Relaxed structures: F-43m InAs(110) on Fm-3m MgO(100)

2 cells of InAs(110) on 6 of MgO(100), with [1-10] along [001]; the film is strained by +3.1% and −2.8% in the plane and −0.6% along its normal. The learned potential PET-MAD placed the film on the substrate, for up to three pairs of terminations. DFT then relaxed up to 6 Å on each side of the interface, with the rest of the substrate held and the rest of the film rigid, and the same atoms of each slab alone.

The interface (22 As, 22 In, 54 Mg and 54 O atoms), relaxed in r2SCAN+rVV10:
152
Lattice="2.9591 2.9591 0 -8.8772 8.8772 0 0 0 56" pbc="T T F"
O 1.477 1.479 7.244
O -1.482 4.438 7.244
O 1.477 4.438 7.244
O -4.441 7.397 7.244
O -1.482 7.398 7.244
O -4.441 10.357 7.244
Mg -0.003 2.959 7.26
Mg 2.956 2.959 7.26
Mg -2.962 5.918 7.26
Mg -0.003 5.918 7.26
Mg -5.921 8.877 7.26
Mg -2.962 8.877 7.26
Mg 1.477 1.479 9.348
Mg -1.482 4.439 9.348
Mg 1.477 4.439 9.348
Mg -4.441 7.397 9.348
Mg -1.482 7.397 9.348
Mg -4.441 10.357 9.348
O -0.003 2.958 9.367
O 2.956 2.958 9.367
O -2.962 5.918 9.367
O -0.003 5.918 9.367
O -5.921 8.877 9.367
O -2.962 8.877 9.367
Mg -0.002 2.959 11.442
Mg 2.957 2.959 11.442
Mg -2.961 5.918 11.442
Mg -0.002 5.918 11.442
Mg -5.92 8.877 11.442
Mg -2.961 8.877 11.442
O 1.478 1.479 11.46
O -1.481 4.438 11.46
O 1.478 4.438 11.46
O -4.44 7.397 11.46
O -1.481 7.397 11.46
O -4.44 10.356 11.46
O 0 0 13.542
Mg -1.48 1.48 13.542
Mg 1.48 1.48 13.542
O -2.959 2.959 13.542
O 0 2.959 13.542
Mg -4.439 4.439 13.542
Mg -1.479 4.439 13.542
O -5.918 5.918 13.542
O -2.959 5.918 13.542
Mg -7.398 7.398 13.542
Mg -4.439 7.398 13.542
O -5.918 8.877 13.542
Mg 0 0 15.635
O -1.48 1.48 15.635
O 1.48 1.48 15.635
Mg -2.959 2.959 15.635
Mg 0 2.959 15.635
O -4.439 4.439 15.635
O -1.479 4.439 15.635
Mg -5.918 5.918 15.635
Mg -2.959 5.918 15.635
O -7.398 7.398 15.635
O -4.439 7.398 15.635
Mg -5.918 8.877 15.635
O 0 0 17.727
Mg -1.48 1.48 17.727
Mg 1.48 1.48 17.727
O -2.959 2.959 17.727
O 0 2.959 17.727
Mg -4.439 4.439 17.727
Mg -1.479 4.439 17.727
O -5.918 5.918 17.727
O -2.959 5.918 17.727
Mg -7.398 7.398 17.727
Mg -4.439 7.398 17.727
O -5.918 8.877 17.727
Mg 0.001 0.001 19.828
O 1.481 1.48 19.826
Mg -0.001 2.959 19.827
O -1.48 4.438 19.827
O 1.479 4.437 19.827
Mg -5.918 5.919 19.827
Mg -2.96 5.917 19.828
Mg 0 5.917 19.828
O -7.397 7.398 19.827
O -4.437 7.398 19.827
O -1.48 7.396 19.826
Mg -5.917 8.877 19.828
O 0.003 0.005 21.926
O -0.004 2.959 21.925
Mg -1.483 4.439 21.933
Mg 1.479 4.434 21.931
O -5.918 5.923 21.925
O -2.964 5.916 21.926
O 0.003 5.912 21.926
Mg -7.398 7.402 21.933
Mg -4.434 7.398 21.931
Mg -1.481 7.393 21.929
O -5.912 8.874 21.926
Mg -7.393 10.358 21.929
O 1.49 1.492 24.009
Mg -0.003 2.952 24.001
Mg -5.911 5.921 24.001
Mg -2.96 5.905 24.04
Mg -0.008 5.92 24.018
O -1.492 7.387 24.009
Mg -8.864 8.878 24.04
Mg -5.92 8.885 24.018
O -1.475 4.429 24.054
O 1.469 4.436 24.076
O -7.388 7.394 24.054
O -4.436 7.408 24.076
As 0.572 0.918 27.004
As -3.875 5.349 27.004
In 1.091 3.377 27.684
In -3.374 7.789 27.685
In -2.925 4.41 29.288
In -7.366 8.846 29.288
As -0.317 4.757 29.385
As -4.755 9.198 29.386
As 0.452 1.038 31.486
In 0.801 3.647 31.528
As -3.994 5.469 31.486
In -3.644 8.079 31.528
In -2.913 4.396 33.643
As -0.308 4.749 33.642
In -7.351 8.834 33.643
As -4.747 9.188 33.642
As 0.431 1.051 35.781
In 0.786 3.656 35.781
As -4.007 5.489 35.781
In -3.652 8.094 35.781
In -2.913 4.396 37.92
As -0.308 4.749 37.919
In -7.351 8.834 37.92
As -4.747 9.188 37.919
As 0.431 1.051 40.058
In 0.786 3.656 40.058
As -4.007 5.489 40.058
In -3.652 8.094 40.058
In -2.913 4.396 42.197
As -0.308 4.749 42.197
In -7.351 8.834 42.197
As -4.747 9.188 42.197
In 0.799 3.642 44.299
In -3.64 8.08 44.299
As 0.452 1.029 44.355
As -3.987 5.468 44.355
As -0.318 4.752 46.439
As -4.756 9.191 46.439
In -2.922 4.398 46.555
In -7.361 8.837 46.555
In 1.096 3.333 48.095
In -3.343 7.772 48.095
As 0.559 0.911 48.844
As -3.88 5.35 48.844

The strained slab of F-43m InAs(110) alone (22 As and 22 In atoms), relaxed in r2SCAN+rVV10:
44
Lattice="2.9591 2.9591 0 -8.8772 8.8772 0 0 0 35.84" pbc="T T F"
As 0.581 0.891 6.996
As -3.858 5.332 6.995
In 1.117 3.315 7.745
In -3.321 7.755 7.744
In -2.902 4.38 9.284
In -7.338 8.819 9.286
As -0.298 4.735 9.398
As -4.735 9.173 9.4
As 0.473 1.011 11.485
In 0.82 3.624 11.54
As -3.965 5.45 11.486
In -3.618 8.063 11.542
In -2.892 4.377 13.644
As -0.287 4.731 13.643
In -7.33 8.816 13.644
As -4.726 9.17 13.643
As 0.452 1.032 15.782
In 0.807 3.637 15.782
As -3.986 5.471 15.782
In -3.631 8.076 15.782
In -2.892 4.377 17.921
As -0.287 4.731 17.921
In -7.33 8.816 17.921
As -4.726 9.17 17.921
As 0.452 1.032 20.059
In 0.807 3.637 20.059
As -3.986 5.471 20.059
In -3.631 8.076 20.059
In -2.892 4.377 22.198
As -0.287 4.731 22.198
In -7.33 8.816 22.198
As -4.726 9.17 22.198
In 0.82 3.623 24.3
In -3.619 8.062 24.3
As 0.473 1.011 24.357
As -3.966 5.449 24.357
As -0.296 4.734 26.44
As -4.735 9.172 26.44
In -2.901 4.38 26.556
In -7.339 8.818 26.556
In 1.117 3.315 28.096
In -3.321 7.754 28.096
As 0.58 0.893 28.845
As -3.858 5.331 28.845
